Relaxed structures: amorphous La50Sc50 oxide

A learned potential made each cell by melting and quenching, and DFT then relaxed it at 0 K.

A cell of the glass, with its volume free (La20O60Sc20), relaxed in r2SCAN+rVV10:
100
Lattice="11.3434 0 0 0 11.3434 0 0 0 11.3434" pbc="T T T"
O 8.614 2.946 0.009
O 9.354 10.559 0.019
La 1.942 7.031 0.131
O 0.827 0.365 0.443
La 9.849 4.99 0.428
O 7.092 8.804 0.403
O 0.119 3.277 0.663
Sc 9.133 8.581 0.723
O 4.189 6.399 0.851
O 2.675 9.133 0.89
La 10.062 1.392 1.143
O 4.898 10.696 1.092
O 11.317 8.253 1.248
O 7.728 5.187 1.449
Sc 7.051 3.299 1.5
Sc 0.984 10.019 1.498
O 6.691 1.181 1.676
O 2.634 3.07 1.684
O 1.499 5.808 1.895
La 4.312 1.555 2.013
La 5.243 8.642 1.977
Sc 0.952 3.837 2.516
O 8.961 7.636 2.452
O 8.532 2.462 2.768
O 10.47 5.081 2.813
O 9.383 10.949 2.819
O 5.411 3.593 2.948
La 3.769 5.314 2.964
Sc 11.195 7.06 2.976
O 11.254 2.219 3.246
Sc 7.715 6.158 3.192
Sc 7.723 0.678 3.343
O 1.424 10.392 3.342
O 5.767 6.766 3.411
O 6.703 10.005 3.585
Sc 8.726 9.18 3.865
Sc 9.732 3.411 4.115
O 3.961 1.09 4.286
O 2.118 4.184 4.319
O 1.447 7.055 4.266
O 10.714 8.675 4.256
O 8.002 4.602 4.426
O 4.065 9.176 4.37
La 11.037 0.239 4.61
Sc 2.025 8.956 4.598
Sc 5.205 10.943 4.775
O 6.649 1.117 4.992
O 8.141 7.499 4.997
La 6.208 3.411 5.331
O 9.544 1.835 5.447
O 10.622 4.487 5.638
La 5.85 7.908 5.577
O 8.979 10.366 5.556
Sc 1.182 5.477 5.721
La 2.777 2.424 5.827
O 0.911 1.287 6.371
O 6.143 5.706 6.362
O 3.052 6.327 6.405
O 1.347 9.53 6.41
La 8.619 5.544 6.521
La 10.248 8.698 6.546
O 5.849 10.28 6.537
La 7.847 0.482 7.051
O 7.822 3.18 7.121
O 0.062 6.687 7.148
O 4.494 3.57 7.208
O 1.48 4.068 7.206
La 10.643 2.817 7.387
O 3.558 0.552 7.625
Sc 4.567 5.648 7.619
O 4.842 7.976 7.803
O 8.65 7.408 7.927
La 2.073 7.738 7.983
Sc 4.512 10.012 8.02
O 10.168 0.41 8.232
La 1.316 0.05 8.305
O 9.527 4.781 8.834
O 11.119 8.824 8.935
O 7.984 9.998 8.885
Sc 10.29 6.723 9.035
O 6.695 1.369 9.146
La 4.481 2.088 9.128
Sc 1.665 4.42 9.146
O 2.729 9.672 9.17
O 1.028 2.363 9.299
O 5.926 5.557 9.341
O 3.156 5.987 9.302
La 7.483 3.64 9.405
La 6.91 7.898 9.448
Sc 9.802 10.249 9.458
O 5.283 10.044 9.808
O 0.467 5.821 10.076
O 3.082 3.671 10.348
O 9.157 7.191 10.672
Sc 4.565 5.039 10.755
O 3.361 0.984 10.861
Sc 3.591 10.38 10.931
La 6.929 11.188 11.039
O 5.702 3.399 11.213
Sc 1.745 2.235 11.253

A cell of the glass, with its volume free (La20O60Sc20), relaxed in r2SCAN+rVV10:
100
Lattice="11.3455 0 0 0 11.3455 0 0 0 11.3455" pbc="T T T"
O 1.062 10.977 0.199
O 9.251 1.214 0.306
O 2.713 3.315 0.386
O 5.607 4.252 0.385
O 8.693 3.957 0.522
O 5.872 0.322 0.678
O 3.318 9.129 0.876
La 7.09 2.286 1.082
La 7.926 10.116 1.163
O 0.031 2.631 1.405
O 6.035 8.941 1.802
O 2.621 1.027 1.906
O 1.361 5.137 1.861
O 10.719 7.417 1.955
La 10.298 5.011 2.104
La 1.921 7.398 2.06
O 10.331 10.611 2.073
Sc 1.005 11.165 2.245
Sc 5.328 4.726 2.319
La 4.475 10.711 2.323
Sc 9.979 1.426 2.41
Sc 1.924 3.086 2.37
O 4.308 6.483 2.442
O 8.053 0.714 2.627
O 7.08 5.661 2.871
O 6.404 3.034 3.214
O 3.781 3.575 3.193
Sc 10.398 9.003 3.248
O 1.373 9.5 3.203
O 9.444 3.233 3.389
O 8.409 8.868 3.566
La 6.273 7.622 3.656
O 0.166 1.066 3.765
O 1.035 3.87 4.028
O 5.437 0.532 4.236
O 1.411 6.864 4.391
Sc 7.568 1.13 4.487
Sc 4.908 2.418 4.47
O 4.683 9.304 4.561
Sc 10.876 3.1 4.941
La 7.704 4.51 4.883
La 3.05 5.081 4.942
La 2.445 8.867 5.306
O 10.432 9.637 5.293
O 5.417 5.064 5.442
O 9.376 1.562 5.459
Sc 11.055 0.348 5.704
O 7.86 7.02 5.713
O 7.586 10.897 5.683
O 6.681 2.425 5.848
O 10.055 4.891 5.79
Sc 8.466 9.063 5.756
Sc 0.251 6.264 5.924
Sc 5.635 10.493 5.946
O 3.643 2.739 6.038
O 0.474 2.153 6.541
O 3.672 7.116 6.474
O 1.428 10.676 6.453
O 1.56 5.116 6.727
O 0.974 7.893 6.843
La 5.773 6.821 7.236
O 6.582 9.02 7.179
O 4.708 0.206 7.308
Sc 8.937 6.338 7.433
Sc 11.188 9.409 7.411
La 2.546 1.093 7.539
La 5.344 3.363 7.496
O 7.514 4.834 7.451
O 9.367 8.481 7.555
La 8.434 1.487 7.71
O 10.405 11.294 7.734
O 10.781 6.105 8.228
La 0.261 3.824 8.26
La 2.347 6.828 8.46
Sc 7.831 9.078 9.022
O 7.856 11.097 9.05
O 9.467 3.112 9.105
O 5.085 5.331 9.099
O 3.838 2.292 9.301
O 6.623 2.417 9.277
O 8.069 6.862 9.255
O 2.313 4.702 9.441
O 0.526 9.14 9.361
O 3.679 8.388 9.532
La 5.479 0.116 9.62
O 3.011 11.266 9.818
O 0.608 1.979 9.938
La 7.509 4.599 9.879
La 10.502 11.131 10.141
Sc 4.061 3.92 10.322
La 10.529 7.324 10.36
O 6.366 9.224 10.368
Sc 2.277 9.539 10.493
O 9.216 9.214 10.671
O 10.915 4.915 10.912
Sc 2.188 1.37 11.041
Sc 10.236 2.893 11.005
O 1.569 7.004 11.007
Sc 1.476 4.96 11.249
La 5.003 7.735 11.31

A cell of the glass, with its volume free (La20O60Sc20), relaxed in r2SCAN+rVV10:
100
Lattice="11.2853 0 0 0 11.2853 0 0 0 11.2853" pbc="T T T"
O 3.843 5.164 0.031
O 4.242 8.024 0.041
Sc 1.462 9.505 0.071
O 3.226 10.601 0.209
La 7.506 1.238 0.451
Sc 11.026 0.772 0.64
O 1.409 7.282 0.666
La 1.909 3.817 0.82
Sc 8 5.195 0.792
La 7.417 8.679 0.929
O 5.967 10.534 0.924
O 5.663 2.695 1.174
Sc 4.971 6.365 1.246
Sc 4.197 1.411 1.433
O 9.278 0.03 1.646
O 0.779 10.569 1.63
Sc 4.186 9.55 1.663
O 6.401 5.329 2.196
O 8.749 6.785 2.197
O 0.127 1.874 2.342
O 8.546 3.69 2.307
La 10.202 9.192 2.371
Sc 1.794 6.933 2.547
O 5.533 8.106 2.517
O 3.031 2.564 2.651
O 1.118 4.996 2.723
O 3.662 6.093 2.833
Sc 6.584 3.49 2.942
O 4.148 11.234 2.884
O 2.72 8.816 2.956
O 7.105 1.519 3.071
La 10.196 5.123 3.204
La 1.845 0.51 3.52
La 9.435 1.423 3.536
O 0.105 7.57 3.487
O 8.082 9.23 3.628
La 7.313 6.913 4.087
Sc 4.125 7.693 4.091
La 6.291 10.92 4.062
O 10.985 10.566 4.31
La 2.459 4.096 4.448
Sc 1.227 8.879 4.704
O 6.576 4.374 4.871
O 2.346 7.188 4.973
O 10.263 3.107 5.062
O 9.219 5.878 5.102
O 5.147 9.141 5.205
O 1.994 1.989 5.515
O 8.204 0.401 5.553
O 2.281 10.329 5.611
O 4.857 6.58 5.699
La 9.266 9.634 5.909
O 5.033 0.775 6.068
O 3.805 3.899 6.234
La 8.429 3.891 6.308
O 0.149 8.549 6.309
O 7.751 7.969 6.382
Sc 5.509 4.778 6.621
Sc 4.072 10.304 6.551
La 11.067 1.487 6.667
O 1.445 5.303 6.707
Sc 3.568 1.962 6.845
La 10.751 6.438 6.816
Sc 3.089 6.706 6.802
Sc 5.849 8.05 6.932
O 3.604 8.493 7.525
La 7.045 0.958 7.66
O 9.156 2.239 7.749
O 6.267 3.191 7.656
O 5.878 9.964 7.765
O 10.235 10.682 7.815
O 6.261 6.231 7.901
La 1.258 9.715 8.01
O 9.329 5.086 8.06
O 3.04 0.165 8.156
O 0.772 2.591 8.32
Sc 2.01 4.331 8.363
O 3.496 5.741 8.533
O 3.346 2.818 8.684
O 10.253 7.782 8.78
La 8.067 6.849 9.141
O 1.66 8.223 9.642
Sc 2.024 1.437 9.678
La 9.932 3.368 9.7
O 6.005 1.045 9.818
Sc 9.734 10.163 9.755
O 1.15 5.329 9.923
La 4.968 10.217 9.891
La 5.246 3.458 10.043
O 7.864 9.377 10.038
O 0.749 10.971 10.101
Sc 2.946 6.72 10.25
O 9.449 0.842 10.419
Sc 11.172 7.02 10.462
O 7.719 3.613 10.725
O 0.563 2.381 10.926
O 9.655 5.721 10.932
O 3.275 2.136 11.127
O 6.82 6.655 11.222
O 10.504 8.918 11.272

A cell of the glass, with its volume free (La20O60Sc20), relaxed in r2SCAN+rVV10:
100
Lattice="11.2746 0 0 0 11.2746 0 0 0 11.2746" pbc="T T T"
Sc 1.35 4.714 0.008
Sc 2.959 7.808 0.143
O 1.593 0.272 0.535
O 8.884 9.883 0.531
La 5.425 3.879 0.576
La 7.252 8.207 0.78
O 9.988 1.329 0.905
La 9.094 3.61 0.989
O 7.844 5.713 1.1
O 2.137 6.21 1.147
O 10.335 7.731 1.242
O 4.454 0.868 1.299
La 11.074 10.221 1.427
Sc 2.711 1.817 1.567
O 0.061 4.685 1.652
Sc 4.137 10.224 1.849
La 7.734 0.407 1.878
O 6.875 2.654 1.863
O 6.094 9.867 1.979
O 3.798 3.476 2.196
O 3.577 8.197 2.159
Sc 0.295 6.581 2.319
O 1.219 1.66 2.895
La 3.626 5.691 3.12
O 7.512 7.815 3.064
Sc 7.834 5.78 3.228
O 8.905 3.989 3.399
O 5.962 5.153 3.415
O 0.634 9.235 3.449
O 9.58 10.885 3.478
La 0.07 3.458 3.688
O 3.247 10.477 3.737
Sc 2.545 8.571 3.826
La 5.7 2.717 3.905
O 10.302 6.31 3.906
O 1.651 6.701 3.894
La 9.463 8.595 4.074
O 6.679 0.516 4.156
La 5.914 9.277 4.406
La 0.84 0.151 4.566
O 3.969 4.174 4.924
O 4.069 7.666 4.991
O 10.3 2.081 5.316
O 0.953 4.521 5.476
O 7.797 6.201 5.465
La 8.499 0.449 5.648
Sc 0.326 6.437 5.579
O 1.962 1.846 5.921
La 9.025 4.155 5.856
O 7.741 9.371 5.916
O 6.874 3.231 6.003
La 5.62 5.546 6.072
O 10.408 8.131 6.059
O 4.866 9.946 6.329
Sc 2.657 3.823 6.352
O 10.794 10.938 6.534
La 3.733 0.617 6.903
O 1.547 7.419 6.941
Sc 3.584 8.272 6.94
O 10.292 5.714 7.141
Sc 0.297 9.18 7.244
O 2.222 9.972 7.182
O 3.634 5.733 7.329
O 4.223 2.901 7.528
La 8.573 7.495 7.472
La 0.161 1.828 7.585
O 5.474 7.76 7.634
O 7.392 0.376 7.78
Sc 6.212 9.82 7.87
O 9.39 3.175 8.008
O 1.431 4.01 8.203
La 6.725 2.683 8.428
O 6.504 5.289 8.427
Sc 2.015 6.072 8.473
O 2.301 1.276 8.794
O 4.749 10.888 8.846
Sc 10.442 4.741 8.906
O 10.544 8.852 8.917
Sc 4.793 6.405 9.08
O 7.556 8.945 9.15
Sc 3.147 3.054 9.285
O 3.15 7.721 9.258
O 11.075 0.447 9.532
La 8.862 10.837 9.637
O 9.231 6.304 9.685
La 2.181 10.381 9.708
O 0.577 6.071 9.926
O 3.309 5.05 10.007
O 4.916 2.389 10.146
Sc 7.463 5.624 10.228
O 10.883 3.557 10.513
O 7.515 3.7 10.453
Sc 10.75 7.626 10.512
Sc 5.147 0.402 10.661
O 7.047 0.523 10.806
O 5.709 6.552 10.871
Sc 0.294 1.69 10.986
O 2.102 2.848 11.227
O 1.186 8.72 11.172
O 3.93 9.736 11.201

A cell of the glass, with its volume free (La20O60Sc20), relaxed in r2SCAN+rVV10:
100
Lattice="11.2318 0 0 0 11.2318 0 0 0 11.2318" pbc="T T T"
O 5.716 7.936 0.021
La 10.653 4.324 0.356
O 2.904 8.292 0.382
Sc 6.74 9.685 0.358
O 6.13 5.016 0.622
O 2.378 11.041 0.582
Sc 1.131 7.281 0.854
Sc 0.408 0.715 0.958
O 5.276 2.288 1.048
Sc 9.752 9.289 0.956
O 5.052 10.582 1.419
O 8.029 10.883 1.4
O 8.688 4.997 1.493
O 10.011 1.994 1.659
O 7.981 8.245 1.71
La 2.885 2.781 1.792
La 4.432 6.592 1.806
O 10.646 7.611 1.892
Sc 3.3 9.655 1.912
O 0.888 4.283 2.212
O 10.681 10.456 2.342
O 2.136 7.102 2.613
O 1.217 1.491 2.68
La 6.523 4.068 2.657
O 3.785 4.604 2.85
Sc 9.112 0.506 2.942
O 7.502 1.998 3.225
O 4.497 8.461 3.214
Sc 11.01 2.89 3.298
La 9.252 6.234 3.366
La 5.683 0.586 3.461
O 6.654 6.203 3.628
Sc 1.871 5.407 3.656
O 2.363 10.092 3.669
La 6.891 8.611 3.829
O 3.809 1.784 3.957
La 0.331 8.636 3.962
O 9.641 4.089 4.166
O 8.006 10.668 4.243
O 0.181 6.243 4.455
O 10.093 1.33 4.578
O 1.285 3.366 4.733
O 9.353 8.282 4.825
La 1.458 0.777 4.91
Sc 3.539 9.152 5.075
O 5.327 10.148 5.13
La 8.188 2.832 5.446
O 5.993 3.803 5.415
O 3.004 5.539 5.367
La 3.686 3.354 5.715
O 1.826 8.183 5.783
O 11.138 10.416 5.926
Sc 9.09 10.876 5.878
La 11.115 4.671 6.149
O 6.963 7.966 6.087
La 5.908 6.005 6.372
O 8.727 5.733 6.535
O 2.772 10.62 6.484
O 7.655 0.945 6.559
Sc 8.918 7.792 6.669
O 4.358 7.898 6.875
Sc 2.61 6.69 6.955
Sc 1.118 9.449 7.245
O 9.837 3.09 7.276
La 5.878 9.735 7.278
O 2.104 2.268 7.444
O 8.375 9.674 7.431
O 5.074 0.829 7.561
O 3.854 5.258 7.904
O 1.023 5.641 7.908
O 10.571 8.368 7.953
Sc 3.175 0.615 8.11
Sc 6.845 1.19 8.415
La 8.412 4.539 8.601
O 2.073 8.07 8.69
O 1.128 10.861 8.749
O 6.537 6.219 8.811
La 10.961 1.637 8.85
O 8.832 0.597 8.962
Sc 0.2 7.005 9.243
Sc 9.555 9.88 9.172
La 2.32 4.014 9.324
O 6.79 2.916 9.432
O 3.799 10.392 9.495
La 4.391 7.033 9.554
O 9.69 5.994 9.829
O 3.845 2.145 9.942
O 9.559 3.073 10.063
O 6.376 0.037 10.21
Sc 2.005 9.647 10.197
O 8.405 9.005 10.466
Sc 5.288 3.572 10.682
O 1.094 5.831 10.738
O 0.189 8.579 10.743
O 3.794 5 10.771
Sc 4.46 0.468 10.927
O 0.972 2.418 10.91
O 10.354 11.09 10.872
La 8.273 1.47 11.178
La 7.753 6.642 11.17

A cell of the glass, with its volume free (La20O60Sc20), relaxed in r2SCAN+rVV10:
100
Lattice="11.3236 0 0 0 11.3236 0 0 0 11.3236" pbc="T T T"
La 8.355 0.526 0.042
O 3.672 2.794 0.05
Sc 8.259 5.897 0.146
O 1.461 6.325 0.348
Sc 2.714 4.585 0.497
O 9.2 9.698 0.549
La 5.803 3.105 0.879
O 9.915 4.935 0.853
Sc 2.331 8.321 0.892
O 4.064 9.341 1.26
O 4.498 5.163 1.486
La 10.357 7.925 1.618
La 10.996 3.061 1.713
O 1.199 1.142 1.781
O 6.979 1.225 1.837
La 5.599 7.503 1.828
O 8.086 6.763 1.926
O 9.654 1.076 2.06
O 1.054 9.402 2.082
O 1.778 3.985 2.367
La 5.019 11.199 2.401
Sc 11.12 11.028 2.609
O 2.782 7.383 2.768
O 4.487 2.566 3.115
O 6.157 9.324 3.064
Sc 8.196 2.023 3.279
Sc 4.855 4.559 3.419
O 9.917 9.396 3.397
O 6.853 3.636 3.534
O 9.645 3.449 3.573
La 2.418 1.796 3.689
O 10.632 6.566 3.688
O 5.957 6.212 3.818
Sc 2.383 9.107 3.761
La 8.357 5.529 3.914
La 1.543 5.665 3.914
O 3.274 10.863 3.912
O 0.262 0.42 4.399
La 7.803 10.092 4.4
O 5.864 0.399 4.629
O 8.452 1.237 5.089
O 3.846 5.018 5.125
O 8.201 7.616 5.136
Sc 10.23 8.035 5.05
O 0.861 8.732 5.055
O 1.44 3.023 5.298
O 3.468 8.472 5.499
La 5.911 2.435 5.613
La 10.425 2.571 5.63
La 5.213 6.991 5.833
O 9.641 9.79 6.135
Sc 0.234 10.54 6.063
O 1.076 5.97 6.207
La 4.451 10.623 6.224
O 3.825 1.83 6.509
O 9.112 4.28 6.522
O 6.771 9.612 6.528
Sc 1.852 7.789 6.642
O 2.099 11.048 6.707
Sc 1.835 1.68 6.955
Sc 8.065 8.104 7.137
O 9.928 7.18 7.228
O 11.061 0.845 7.307
La 2.808 4.511 7.365
O 6.693 1.484 7.545
Sc 10.65 5.247 7.507
La 8.521 0.036 7.583
O 0.518 3.49 7.639
O 6.615 6.86 7.699
O 0.697 9.017 7.742
O 3.297 6.839 7.773
O 5.231 4.009 8.039
O 4.233 10.531 8.632
La 7.729 3.451 8.741
O 8.848 9.236 8.801
O 2.225 1.821 8.898
O 0.479 6.318 8.933
Sc 10.68 8.074 8.965
La 4.652 1.649 9.063
Sc 11.138 2.347 9.223
La 1.712 10.611 9.17
O 9.175 1.641 9.274
O 9.92 4.359 9.293
La 5.331 6.062 9.488
Sc 2.247 6.955 9.705
O 3.13 5.146 9.866
O 0.331 0.77 10.408
O 6.546 1.938 10.392
O 1.092 8.647 10.428
O 3.843 7.907 10.494
Sc 4.643 9.82 10.52
Sc 11.139 5.296 10.623
O 9.622 7.165 10.592
Sc 8.013 8.793 10.581
O 6.96 4.621 10.682
O 6.592 10.236 10.798
O 0.833 3.501 10.937
O 3.356 0.053 10.955
O 6.742 7.313 10.963
Sc 2.031 1.547 11.266
